Relaxed structures from a DFT study of an O vacancy near the interface of Al2O3 on Al0.25Ga0.75N(0001)

They can include metastable forms and reference structures, such as a clean host or a free molecule. Learned potentials proposed many of the starting structures, and made any amorphous part.

A periodic cell (Al71Ga56H4N75O78), relaxed in r2SCAN:
284
Lattice="11.4785 0 0 -0.4415 11.47 0 -0.3357 -0.4538 23.5157" pbc="T T T"
N 5.567 3.169 0.049
N 0.795 10.086 0.037
N 2.532 4 0.12
N 10.944 4.784 0.13
N 7.825 5.479 0.099
N 0.351 1.681 0.192
N 8.72 2.391 0.16
N 4.691 6.296 0.209
N 10.017 7.848 0.236
N 6.895 8.594 0.193
N 6.526 0.162 0.314
N 1.731 7.08 0.287
N 3.935 9.332 0.254
N 9.106 10.918 0.317
Al 5.161 1.448 0.725
Ga 2.175 2.178 0.718
Ga 7.347 3.704 0.708
Ga 10.473 3.003 0.755
Ga 4.316 4.468 0.774
Ga 1.216 5.254 0.806
Ga 9.572 6.019 0.787
Ga 6.523 6.764 0.785
Ga 0.32 8.341 0.808
Ga 2.547 10.62 0.752
Ga 10.951 11.333 0.785
Al 8.279 0.711 0.876
Al 3.472 7.579 0.853
Ga 8.666 9.076 0.866
Al 5.653 9.838 0.862
N 5.169 1.391 2.668
N 2.157 2.169 2.695
N 10.519 2.966 2.707
N 7.398 3.72 2.696
N 4.317 4.491 2.729
N 9.616 6.018 2.75
N 6.518 6.795 2.738
N 3.397 7.561 2.737
N 5.655 9.893 2.746
N 2.551 10.668 2.716
N 10.953 11.371 2.733
N 8.239 0.679 2.753
N 1.244 5.301 2.758
N 0.388 8.303 2.766
N 8.728 9.085 2.794
Al 6.503 0.182 3.334
Al 3.443 0.93 3.332
Ga 0.371 1.695 3.347
Ga 8.741 2.469 3.347
Ga 5.637 3.192 3.32
Ga 2.55 3.975 3.344
Ga 7.838 5.504 3.347
Ga 3.867 9.362 3.347
Ga 10.953 4.748 3.37
Ga 4.749 6.285 3.357
Al 1.68 7.046 3.364
Ga 10.073 7.808 3.372
Ga 6.955 8.58 3.388
Ga 0.806 10.108 3.38
Ga 9.169 10.887 3.368
N 6.533 0.177 5.233
N 3.42 0.897 5.251
N 0.333 1.725 5.308
N 8.803 2.477 5.302
N 5.657 3.217 5.277
N 2.56 3.977 5.298
N 10.947 4.707 5.333
N 7.829 5.548 5.304
N 4.803 6.315 5.315
N 1.68 7.033 5.266
N 10.055 7.841 5.329
N 7.001 8.562 5.339
N 3.85 9.379 5.3
N 0.842 10.125 5.332
N 9.191 10.843 5.323
Ga -0.071 -0.08 5.945
Ga 8.303 0.682 5.904
Ga 5.194 1.431 5.893
Ga 2.118 2.195 5.945
Al 10.523 2.961 5.938
Ga 7.434 3.732 5.897
Ga 4.334 4.507 5.898
Ga 9.628 6.024 5.91
Al 6.542 6.808 5.894
Ga 3.435 7.576 5.93
Ga 0.375 8.324 5.932
Al 8.747 9.093 5.9
Ga 5.645 9.864 5.903
Al 2.57 10.63 5.915
Ga 1.242 5.256 5.951
N 5.2 1.451 7.842
N 7.474 3.7 7.847
N 4.299 4.497 7.844
N 6.552 6.81 7.782
N 8.767 9.118 7.789
N 2.607 10.605 7.814
N -0.024 -0.039 7.908
N 8.313 0.714 7.86
N 2.097 2.234 7.93
N 10.527 2.913 7.852
N 1.289 5.22 7.931
N 9.659 6.014 7.857
N 3.443 7.612 7.895
N 0.402 8.313 7.886
N 5.605 9.868 7.853
Ga 5.672 3.243 8.427
Ga 7.864 5.524 8.422
Ga 4.785 6.3 8.428
Ga 10.085 7.828 8.44
Ga 6.989 8.617 8.42
Ga 6.538 0.185 8.476
Ga 3.442 0.918 8.489
Al 0.364 1.708 8.528
Al 8.777 2.451 8.453
Al 2.605 3.977 8.509
Ga 10.962 4.718 8.512
Al 3.882 9.368 8.478
Ga 0.85 10.107 8.515
Ga 9.219 10.899 8.469
Ga 1.698 7.021 8.568
N 8.804 2.462 10.34
N 6.509 0.184 10.43
N 5.678 3.282 10.365
N 2.707 3.973 10.433
N 7.846 5.543 10.364
N 4.806 6.278 10.355
N 10.092 7.831 10.359
N 6.971 8.69 10.357
N 3.893 9.395 10.384
N 9.251 10.912 10.409
N 3.452 0.876 10.455
N 0.352 1.73 10.485
N 10.924 4.694 10.495
N 0.911 10.089 10.481
N 1.701 6.975 10.591
Ga 7.474 3.734 10.922
Ga 6.557 6.866 10.948
Ga 5.212 1.513 10.978
Ga 2.168 2.192 11.035
Al 4.447 4.551 10.992
Ga 9.595 6.058 10.963
Ga 3.518 7.582 11.018
Ga 8.773 9.139 10.971
Al 5.643 9.897 10.974
Ga -0.02 -0.127 11.093
Ga 8.313 0.682 11.078
Al 10.464 2.937 11.071
Ga 1.254 5.113 11.125
Ga 0.359 8.313 11.095
Al 2.619 10.606 11.118
H 8.252 0.614 12.605
O 6.714 7.276 12.737
O 5.453 9.878 12.732
O 4.94 2.055 12.793
O 7.475 3.561 12.789
O 1.246 4.244 12.818
O 4.843 4.754 12.757
O 9.3 6.347 12.785
O 3.98 7.487 12.811
O 8.974 9.135 12.813
O 10.355 2.798 12.891
O 0.028 8.263 12.939
O 2.717 10.785 12.932
O -0.222 10.994 12.938
O 2.056 1.855 12.995
Al 8.256 7.665 13.546
Al 0.542 2.687 13.639
Al 5.826 3.453 13.633
Al 10.801 6.772 13.658
Al 5.452 8.272 13.701
Al 4.17 6.038 13.793
Al 10.534 9.547 13.815
Al 4.29 10.669 13.829
Al 8.806 3.101 13.949
Al 3.585 2.001 13.957
Al 1.662 -0.12 14.11
Al 1.068 5.189 14.345
O 8.65 1.419 14.615
O 2.721 5.761 14.707
O 7.051 8.596 14.745
O 5.495 0.506 14.79
O 0.35 1.157 14.84
O 9.747 7.72 14.834
O 4.329 3.365 14.881
O 5.269 6.781 14.906
O 4.35 9.289 14.899
O 3.056 0.725 15.103
O 6.934 3.116 15.099
O 9.463 10.375 15.078
Al 10.109 0.626 15.209
O 0.685 3.54 15.213
O 0.675 9.943 15.151
O 9.386 4.091 15.309
Al 7.019 1.211 15.436
Al 7.991 9.71 15.795
O 7.642 6.039 16.016
O 0.647 5.875 16.119
Al 6.536 7.348 16.085
Al 7.614 4.324 16.335
Al 10.784 4.689 16.335
Al 4.438 0.788 16.401
Al 2.309 6.278 16.372
O 7.214 11.137 16.364
Al 0.518 2.061 16.583
Al 4.351 3.852 16.617
Al 9.508 7.455 16.599
O 2.397 8.052 16.606
Al 3.952 9.015 16.564
Al 0.88 9.159 16.716
O 10.303 1.372 16.757
O 6.094 1.423 17.019
O 8.054 8.402 16.971
O 3.756 2.296 17.216
O 5.27 7.974 17.238
O 5.915 4.386 17.291
O 3.203 5.096 17.333
O 9.893 5.916 17.313
O 10.771 8.575 17.323
O 3.928 10.665 17.285
O -0.186 3.476 17.569
O 8.556 3.807 17.801
Al 7.103 0.354 17.922
O 1.417 1.275 17.896
Al 9.582 2.405 18.007
O 1.542 9.8 18.285
O 8.463 1.122 18.634
Al 9.047 5.387 18.815
Al 3.348 2.272 18.936
Al 1.451 -0.099 19.026
Al 5.035 7.582 18.957
Al 10.165 9.075 19.015
Al 5.867 4.556 19.092
O -0.685 10.845 19.114
O 5.856 10.755 19.076
Al 2.882 5.224 19.239
O 1.609 6.556 19.203
O 3.696 8.731 19.197
O 8.62 10.045 19.228
Al 4.042 10.575 19.198
O 2.094 3.564 19.257
O 4.609 5.92 19.321
O 3.357 0.529 19.444
Al 0.263 3.357 19.382
Al 9.821 0.342 19.541
O 10.565 2.029 19.473
O 9.6 7.214 19.488
Al 1.912 8.383 19.478
O 4.816 3.185 19.588
O 10.644 4.843 19.648
O 7.46 5.143 19.677
Al 7.047 9.645 19.739
Al -0.182 6.596 19.835
O 6.463 8.039 19.798
O 0.153 8.456 19.96
O 1.55 -0.355 20.972
O 6.711 1.989 21.24
O 2.972 5.075 21.167
O 3.949 10.52 21.162
O 9.276 0.527 21.275
O 0.528 3.456 21.257
O 2.051 8.558 21.317
O 3.387 2.198 21.403
Al 3.14 0.364 21.529
Al 5.228 2.843 21.485
O 8.915 3.773 21.501
O 5.732 4.667 21.481
O 7.191 9.685 21.509
Al 7.532 5.029 21.599
O -0.544 6.28 21.593
O 4.791 7.56 21.581
O 10.004 9.218 21.584
Al 0.456 9.508 21.596
Al 10.598 4.458 21.73
O 7.94 6.815 21.663
Al 8.333 2.035 21.781
Al 2.22 3.551 21.756
Al 6.592 7.993 21.767
Al 4.417 5.82 21.859
Al 9.597 7.441 21.855
Al 3.646 8.92 21.91
Al 8.728 10.393 22.013
H 0.01 1.219 22.685
H 6.225 -0.313 22.804
H 1.352 6.633 22.783
N 3.142 0.428 23.513

A periodic cell (Al71Ga56H4N75O78, charge +1, net moment 1 μB), relaxed in r2SCAN:
284
Lattice="11.4785 0 0 -0.4415 11.47 0 -0.3357 -0.4538 23.5157" pbc="T T T"
N 3.47 0.873 0.015
N 5.551 3.169 0.037
N 0.784 10.08 0.044
N 2.511 4 0.131
N 10.929 4.784 0.147
N 7.801 5.473 0.085
N 0.341 1.68 0.194
N 8.706 2.393 0.157
N 4.683 6.291 0.197
N 10 7.849 0.215
N 6.886 8.594 0.185
N 6.517 0.161 0.314
N 1.719 7.076 0.289
N 3.928 9.327 0.261
N 9.099 10.922 0.308
Al 5.152 1.445 0.732
Ga 2.165 2.174 0.727
Ga 7.331 3.7 0.71
Ga 10.461 2.997 0.763
Ga 4.3 4.465 0.775
Ga 1.203 5.255 0.822
Ga 9.552 6.023 0.785
Ga 6.51 6.765 0.783
Ga 0.305 8.333 0.807
Ga 2.539 10.612 0.766
Ga 10.942 11.332 0.79
Al 8.27 0.71 0.877
Al 3.462 7.573 0.855
Ga 8.658 9.079 0.86
Al 5.646 9.836 0.867
N 5.166 1.387 2.671
N 2.152 2.163 2.7
N 10.512 2.96 2.71
N 7.391 3.716 2.693
N 4.312 4.486 2.727
N 9.605 6.015 2.745
N 6.511 6.791 2.734
N 3.393 7.553 2.737
N 5.652 9.888 2.748
N 2.546 10.659 2.723
N 10.947 11.365 2.735
N 8.235 0.674 2.752
N 1.236 5.296 2.768
N 0.38 8.295 2.764
N 8.722 9.081 2.788
Al 6.5 0.177 3.336
Al 3.44 0.923 3.336
Ga 8.734 2.464 3.349
Ga 5.631 3.188 3.323
Ga 2.546 3.969 3.347
Ga 7.83 5.5 3.348
Ga 0.366 1.689 3.35
Ga 10.944 4.744 3.371
Ga 4.745 6.278 3.36
Al 1.675 7.041 3.367
Ga 10.065 7.803 3.372
Ga 6.952 8.575 3.39
Ga 3.865 9.354 3.351
Ga 0.8 10.099 3.38
Ga 9.163 10.881 3.369
N 6.535 0.169 5.234
N 3.423 0.888 5.254
N 0.333 1.715 5.311
N 8.8 2.468 5.303
N 5.657 3.21 5.279
N 2.562 3.97 5.301
N 10.945 4.699 5.335
N 7.828 5.539 5.305
N 4.804 6.306 5.319
N 1.681 7.025 5.268
N 10.054 7.832 5.329
N 7.003 8.554 5.342
N 3.854 9.369 5.302
N 0.843 10.114 5.332
N 9.189 10.833 5.323
Ga -0.071 -0.093 5.94
Ga 8.303 0.672 5.904
Ga 5.198 1.423 5.893
Ga 2.122 2.187 5.941
Al 10.521 2.951 5.934
Ga 7.434 3.724 5.899
Ga 4.335 4.498 5.901
Ga 1.242 5.248 5.947
Ga 9.627 6.017 5.909
Al 6.544 6.8 5.897
Ga 3.437 7.567 5.93
Ga 0.374 8.314 5.929
Al 8.748 9.083 5.904
Ga 5.648 9.856 5.905
Al 2.571 10.619 5.912
N 5.211 1.442 7.844
N 10.53 2.899 7.848
N 6.559 6.8 7.788
N 8.775 9.104 7.797
N 2.613 10.592 7.812
N -0.018 -0.059 7.904
N 8.319 0.701 7.861
N 2.109 2.224 7.929
N 7.479 3.691 7.851
N 4.305 4.486 7.852
N 1.295 5.21 7.931
N 9.663 6.005 7.86
N 3.45 7.601 7.897
N 0.406 8.299 7.886
N 5.613 9.86 7.857
Al 8.78 2.437 8.449
Ga 5.68 3.232 8.433
Ga 7.87 5.512 8.425
Ga 4.792 6.29 8.426
Ga 10.093 7.814 8.443
Ga 6.995 8.608 8.421
Ga 6.546 0.177 8.481
Ga 3.456 0.904 8.48
Al 0.373 1.69 8.505
Al 2.611 3.967 8.505
Ga 10.965 4.704 8.495
Al 3.891 9.358 8.475
Ga 0.859 10.089 8.507
Ga 9.224 10.887 8.468
Ga 1.705 7.012 8.56
N 8.81 2.444 10.338
N 6.521 0.179 10.44
N 3.473 0.86 10.447
N 5.69 3.273 10.377
N 2.708 3.966 10.447
N 7.86 5.53 10.375
N 4.816 6.268 10.355
N 10.109 7.811 10.374
N 6.984 8.68 10.364
N 3.908 9.384 10.383
N 9.259 10.897 10.415
N 0.371 1.7 10.451
N 10.933 4.672 10.481
N 0.925 10.061 10.478
N 1.713 6.963 10.593
Ga 7.49 3.719 10.932
Ga 6.567 6.854 10.939
Ga 5.223 1.506 10.992
Ga 2.181 2.167 10.988
Al 10.486 2.901 11.031
Al 4.459 4.544 10.993
Ga 9.612 6.035 10.957
Ga 3.533 7.574 11.01
Ga 8.787 9.124 10.965
Al 5.655 9.892 10.973
Ga -0.003 -0.147 11.069
Ga 8.324 0.671 11.09
Ga 1.255 5.109 11.088
Ga 0.376 8.291 11.104
Al 2.633 10.592 11.109
H 8.272 0.602 12.623
O 6.738 7.254 12.734
O 5.47 9.883 12.735
O 4.946 2.069 12.815
O 10.402 2.704 12.831
O 7.513 3.554 12.813
O 1.1 4.341 12.847
O 4.853 4.758 12.762
O 9.357 6.295 12.81
O 3.998 7.494 12.806
O 9.034 9.082 12.814
O 2.077 1.91 12.928
O 2.727 10.776 12.926
O -0.173 10.933 12.907
O 0.085 8.172 12.99
Al 8.273 7.639 13.536
Al 0.56 2.627 13.635
Al 5.851 3.467 13.642
Al 10.798 6.745 13.719
Al 5.466 8.28 13.692
Al 4.195 6.052 13.79
Al 10.571 9.533 13.811
Al 4.306 10.689 13.827
Al 8.919 3.141 13.911
Al 3.558 2.057 13.955
Al 1.685 -0.149 14.087
Al 1.219 4.985 14.468
O 8.687 1.499 14.668
O 2.741 5.815 14.724
O 7.073 8.584 14.727
O 5.527 0.516 14.796
O 0.34 1.123 14.784
O 4.329 3.406 14.889
O 5.285 6.797 14.899
O 9.769 7.674 14.874
O 4.358 9.303 14.9
O 9.814 4.171 15.025
O 3.069 0.73 15.068
O 6.939 3.175 15.147
O 9.461 10.37 15.055
Al 10.125 0.626 15.217
O 1.155 3.342 15.205
O 0.671 9.945 15.153
Al 7.039 1.252 15.441
Al 7.971 9.733 15.766
O 0.581 5.827 15.975
O 7.565 5.971 16.083
Al 6.539 7.352 16.088
O 7.668 -0.304 16.353
Al 4.455 0.8 16.381
Al 10.644 4.762 16.432
Al 2.254 6.331 16.375
Al 7.313 4.317 16.493
Al 0.619 2.089 16.563
Al 4.24 3.867 16.628
Al 9.536 7.573 16.643
O 2.356 8.085 16.61
Al 3.949 9.034 16.564
Al 0.878 9.232 16.747
O 10.4 1.36 16.761
O 6.098 1.451 17.019
O 8.031 8.422 16.951
O 3.728 2.287 17.192
O 5.254 7.975 17.23
O 3.112 5.126 17.327
O 3.922 10.685 17.279
O 5.773 4.366 17.403
O 9.873 6.037 17.352
O 10.772 8.657 17.364
O -0.151 3.516 17.506
O 8.634 3.846 17.617
Al 7.099 0.369 17.916
Al 9.605 2.411 17.944
O 1.458 1.334 17.968
O 1.538 9.841 18.309
O 8.464 1.167 18.588
Al 9.022 5.463 18.833
Al 3.246 2.248 18.892
Al 5.018 7.594 18.954
Al 1.454 -0.074 19.082
Al 10.164 9.136 19.085
O 5.853 10.771 19.07
O 2.057 3.596 19.245
Al 5.776 4.552 19.23
O 1.579 6.582 19.179
O 3.685 8.75 19.181
O 8.604 10.086 19.203
Al 4.038 10.593 19.207
O -0.689 10.894 19.152
Al 2.837 5.241 19.253
O 4.55 5.943 19.329
O 10.544 2.08 19.439
Al 0.24 3.399 19.369
Al 9.804 0.391 19.533
O 3.345 0.528 19.468
O 9.578 7.255 19.539
Al 1.91 8.407 19.489
O 4.721 3.157 19.61
O 10.626 4.883 19.592
O 7.452 5.102 19.634
Al 7.041 9.651 19.729
Al -0.191 6.618 19.848
O 6.457 8.042 19.778
O 0.154 8.473 19.972
O 1.544 -0.353 21.001
O 6.696 2.028 21.221
O 0.501 3.483 21.245
O 2.936 5.086 21.174
O 3.948 10.524 21.171
O 9.253 0.549 21.26
O 2.053 8.561 21.322
O 3.338 2.191 21.445
O 5.708 4.677 21.396
Al 5.178 2.817 21.486
O 8.91 3.784 21.495
O 7.191 9.684 21.496
Al 3.131 0.363 21.558
Al 7.521 5.02 21.603
O -0.56 6.274 21.59
O 7.916 6.803 21.642
O 4.783 7.567 21.57
O 9.989 9.235 21.554
Al 0.456 9.51 21.62
Al 8.313 2.05 21.784
Al 2.19 3.556 21.772
Al 10.584 4.462 21.767
Al 9.573 7.445 21.83
Al 6.581 7.996 21.765
Al 4.39 5.831 21.852
Al 3.644 8.927 21.923
Al 8.717 10.412 22.007
H 0.001 1.216 22.688
H 6.213 -0.316 22.804
H 1.343 6.622 22.785

A periodic cell (Al71Ga56H4N75O78, charge +2), relaxed in r2SCAN:
284
Lattice="11.4785 0 0 -0.4415 11.47 0 -0.3357 -0.4538 23.5157" pbc="T T T"
N 3.47 0.873 0.014
N 5.547 3.175 0.017
N 7.806 5.487 0.048
N 2.501 4 0.125
N 10.922 4.789 0.139
N 0.778 10.076 0.058
N 0.336 1.676 0.198
N 8.703 2.396 0.152
N 4.682 6.282 0.196
N 6.891 8.589 0.172
N 6.515 0.16 0.311
N 1.709 7.074 0.285
N 10.006 7.838 0.336
N 3.919 9.317 0.251
N 9.089 10.917 0.325
Al 5.153 1.449 0.728
Ga 2.162 2.173 0.729
Ga 7.326 3.712 0.691
Ga 10.457 2.994 0.766
Ga 4.294 4.459 0.776
Ga 1.198 5.252 0.827
Ga 9.537 5.995 0.824
Ga 6.511 6.762 0.781
Ga 2.542 10.614 0.77
Ga 10.935 11.332 0.808
Al 8.263 0.715 0.884
Al 3.459 7.566 0.858
Ga 0.328 8.342 0.861
Ga 8.636 9.092 0.908
Al 5.64 9.832 0.858
N 5.163 1.392 2.668
N 2.146 2.166 2.701
N 10.508 2.964 2.713
N 7.386 3.724 2.682
N 4.307 4.487 2.728
N 6.51 6.794 2.733
N 3.388 7.552 2.74
N 5.649 9.887 2.744
N 2.543 10.663 2.726
N 10.942 11.366 2.749
N 8.232 0.68 2.759
N 1.23 5.3 2.771
N 9.598 6.008 2.769
N 0.383 8.299 2.798
N 8.713 9.087 2.819
Al 6.495 0.18 3.337
Al 3.437 0.929 3.338
Ga 5.63 3.191 3.325
Ga 0.361 1.692 3.358
Ga 8.726 2.472 3.355
Ga 2.541 3.972 3.352
Ga 10.941 4.742 3.388
Ga 7.82 5.499 3.363
Ga 4.744 6.279 3.363
Al 1.675 7.041 3.387
Ga 10.059 7.803 3.388
Ga 6.942 8.576 3.408
Ga 3.862 9.357 3.353
Ga 0.8 10.108 3.401
Ga 9.157 10.888 3.392
N 6.53 0.176 5.236
N 3.416 0.896 5.257
N 0.328 1.72 5.32
N 8.794 2.476 5.313
N 5.654 3.216 5.283
N 2.555 3.978 5.306
N 10.938 4.704 5.35
N 7.821 5.543 5.316
N 4.804 6.312 5.324
N 1.675 7.032 5.286
N 10.048 7.834 5.341
N 3.849 9.38 5.305
N 0.837 10.118 5.348
N 9.185 10.835 5.344
N 7.001 8.558 5.359
Ga 8.298 0.678 5.912
Ga 5.191 1.429 5.895
Ga 2.116 2.195 5.947
Al 10.517 2.956 5.946
Ga 7.429 3.733 5.915
Ga 4.33 4.504 5.902
Ga 9.618 6.023 5.924
Al 6.544 6.804 5.912
Ga 3.437 7.577 5.928
Ga 0.361 8.32 5.947
Al 8.75 9.083 5.929
Ga 5.645 9.865 5.907
Al 2.564 10.629 5.921
Ga -0.075 -0.087 5.953
Ga 1.234 5.253 5.959
N 5.199 1.45 7.848
N 6.567 6.808 7.804
N 8.79 9.097 7.831
N 2.597 10.608 7.825
N -0.021 -0.054 7.915
N 8.318 0.705 7.871
N 2.101 2.242 7.939
N 10.527 2.905 7.864
N 7.473 3.704 7.872
N 4.296 4.495 7.856
N 1.277 5.226 7.946
N 9.65 6.011 7.874
N 3.454 7.62 7.893
N 0.383 8.307 7.909
N 5.615 9.873 7.857
Ga 5.67 3.238 8.432
Ga 4.795 6.301 8.412
Ga 6.996 8.623 8.427
Ga 6.541 0.19 8.479
Ga 3.441 0.922 8.489
Al 0.371 1.689 8.512
Al 8.775 2.443 8.451
Al 2.597 3.989 8.505
Ga 10.939 4.719 8.509
Ga 7.874 5.524 8.468
Ga 1.705 7.038 8.538
Ga 10.09 7.789 8.509
Al 3.89 9.383 8.464
Ga 0.844 10.092 8.529
Ga 9.227 10.892 8.482
N 8.809 2.451 10.341
N 4.825 6.284 10.337
N 6.516 0.205 10.438
N 5.672 3.277 10.38
N 7.862 5.542 10.43
N 6.994 8.714 10.368
N 3.907 9.428 10.365
N 9.268 10.902 10.437
N 3.441 0.894 10.47
N 0.373 1.685 10.461
N 2.678 4.019 10.462
N 10.905 4.683 10.496
N 10.11 7.752 10.476
N 0.904 10.045 10.509
N 1.733 7.007 10.557
Ga 7.475 3.72 10.923
Ga 6.562 6.885 10.946
Ga 3.556 7.614 10.949
Ga 5.204 1.512 10.996
Ga 2.157 2.219 10.996
Al 10.498 2.896 10.992
Al 4.457 4.567 10.977
Ga 1.224 5.195 11.008
Ga 8.808 9.127 10.968
Al 5.65 9.922 10.974
Ga -0.002 -0.159 11.136
Ga 8.318 0.676 11.073
Al 2.612 10.609 11.104
Ga 9.582 6.002 11.18
Ga 0.385 8.262 11.154
H 8.294 0.65 12.611
O 4.896 4.764 12.739
O 6.731 7.399 12.709
O 4.06 7.552 12.722
O 5.44 9.964 12.73
O 4.909 2.044 12.835
O 10.503 2.802 12.81
O 7.517 3.463 12.802
O 9.208 9.039 12.81
O 0.822 4.979 12.909
O 2.677 10.827 12.907
O 2.025 2.39 12.957
O -0.15 10.836 12.97
O 9.071 6.134 13.07
O 0.294 7.918 13.111
Al 8.271 7.759 13.518
Al 0.603 3.305 13.577
Al 5.846 3.418 13.624
Al 4.222 6.101 13.7
Al 5.448 8.362 13.675
Al 8.948 2.942 13.791
Al 4.257 10.754 13.826
Al 3.496 2.148 13.937
Al 0.963 6.451 13.873
Al 10.711 9.346 13.881
Al 1.681 -0.224 14.165
O 2.648 6.166 14.45
O 8.792 1.378 14.651
O 7.045 8.615 14.744
O 5.606 0.456 14.816
O 4.288 3.485 14.862
O 9.727 4.15 14.912
Al 9.093 5.787 14.87
O 5.267 6.812 14.866
O 4.298 9.319 14.861
O 3.159 0.729 14.986
O 0.501 0.873 15.042
O 9.499 7.538 15.048
O 6.917 3.01 15.108
O 0.778 9.751 15.102
O 9.545 10.215 15.118
Al 10.237 0.477 15.25
O 0.789 3.385 15.32
Al 7.124 1.122 15.435
O 0.528 6.088 15.624
O 7.491 5.728 15.729
Al 8.05 9.597 15.846
Al 6.541 7.296 16.033
Al -0.375 4.56 16.146
Al 2.248 6.32 16.165
Al 4.53 0.778 16.358
O 7.313 11.069 16.398
Al 7.195 4.106 16.468
Al 3.971 9.007 16.534
Al 0.588 1.949 16.571
Al 4.172 3.869 16.597
O 2.396 8.039 16.634
Al 0.96 9.184 16.742
O 10.353 1.294 16.785
O 9.837 5.733 16.881
Al 9.603 7.496 16.948
O 6.173 1.403 17.021
O 7.954 8.214 16.996
O 3.762 2.258 17.158
O 3.007 5.117 17.18
O 5.261 7.929 17.195
O 10.814 8.744 17.298
O 3.93 10.66 17.265
O 5.711 4.397 17.358
O -0.184 3.449 17.525
O 8.503 3.715 17.595
Al 7.144 0.309 17.933
Al 9.602 2.372 17.947
O 1.491 1.332 18.013
O 1.536 9.816 18.328
O 8.47 1.132 18.64
Al 9.044 5.266 18.583
Al 3.236 2.223 18.859
O 9.649 7.156 18.885
Al 5.004 7.573 18.921
Al 10.24 9.227 18.984
Al 1.497 -0.084 19.11
O 5.871 10.706 19.059
O 2.064 3.605 19.196
Al 5.764 4.552 19.221
Al 2.795 5.255 19.226
O 4.505 5.919 19.243
O 1.524 6.567 19.167
O 3.673 8.719 19.187
O 8.639 10.036 19.169
Al 4.051 10.559 19.206
O -0.664 10.933 19.161
Al 0.24 3.394 19.346
O 3.365 0.504 19.469
O 10.538 2.08 19.464
O 10.602 4.869 19.466
O 7.476 5.103 19.536
Al 1.882 8.372 19.489
Al 9.819 0.401 19.568
O 4.728 3.134 19.585
Al -0.281 6.6 19.738
Al 7.072 9.587 19.698
O 6.44 7.997 19.771
O 0.075 8.441 19.953
O 1.549 -0.377 21.012
O 6.689 2.008 21.215
O 0.499 3.551 21.212
O 2.944 5.084 21.154
O 3.939 10.497 21.171
O 9.259 0.525 21.281
O 5.729 4.7 21.33
O 2.014 8.534 21.311
O 3.322 2.189 21.427
Al 5.174 2.806 21.456
O 8.903 3.772 21.462
Al 7.553 5.042 21.53
O 10.76 6.285 21.473
O 7.201 9.663 21.466
Al 3.139 0.353 21.562
O 7.972 6.835 21.582
O 4.775 7.548 21.564
O 9.973 9.188 21.608
Al 0.44 9.495 21.639
Al 6.578 7.986 21.748
Al 8.304 2.037 21.78
Al 2.187 3.565 21.767
Al 10.551 4.461 21.768
Al 4.392 5.817 21.856
Al 3.622 8.901 21.91
Al 9.569 7.461 22.036
Al 8.704 10.391 22.026
H -0.007 1.201 22.692
H 6.212 -0.314 22.801
H 1.343 6.638 22.78
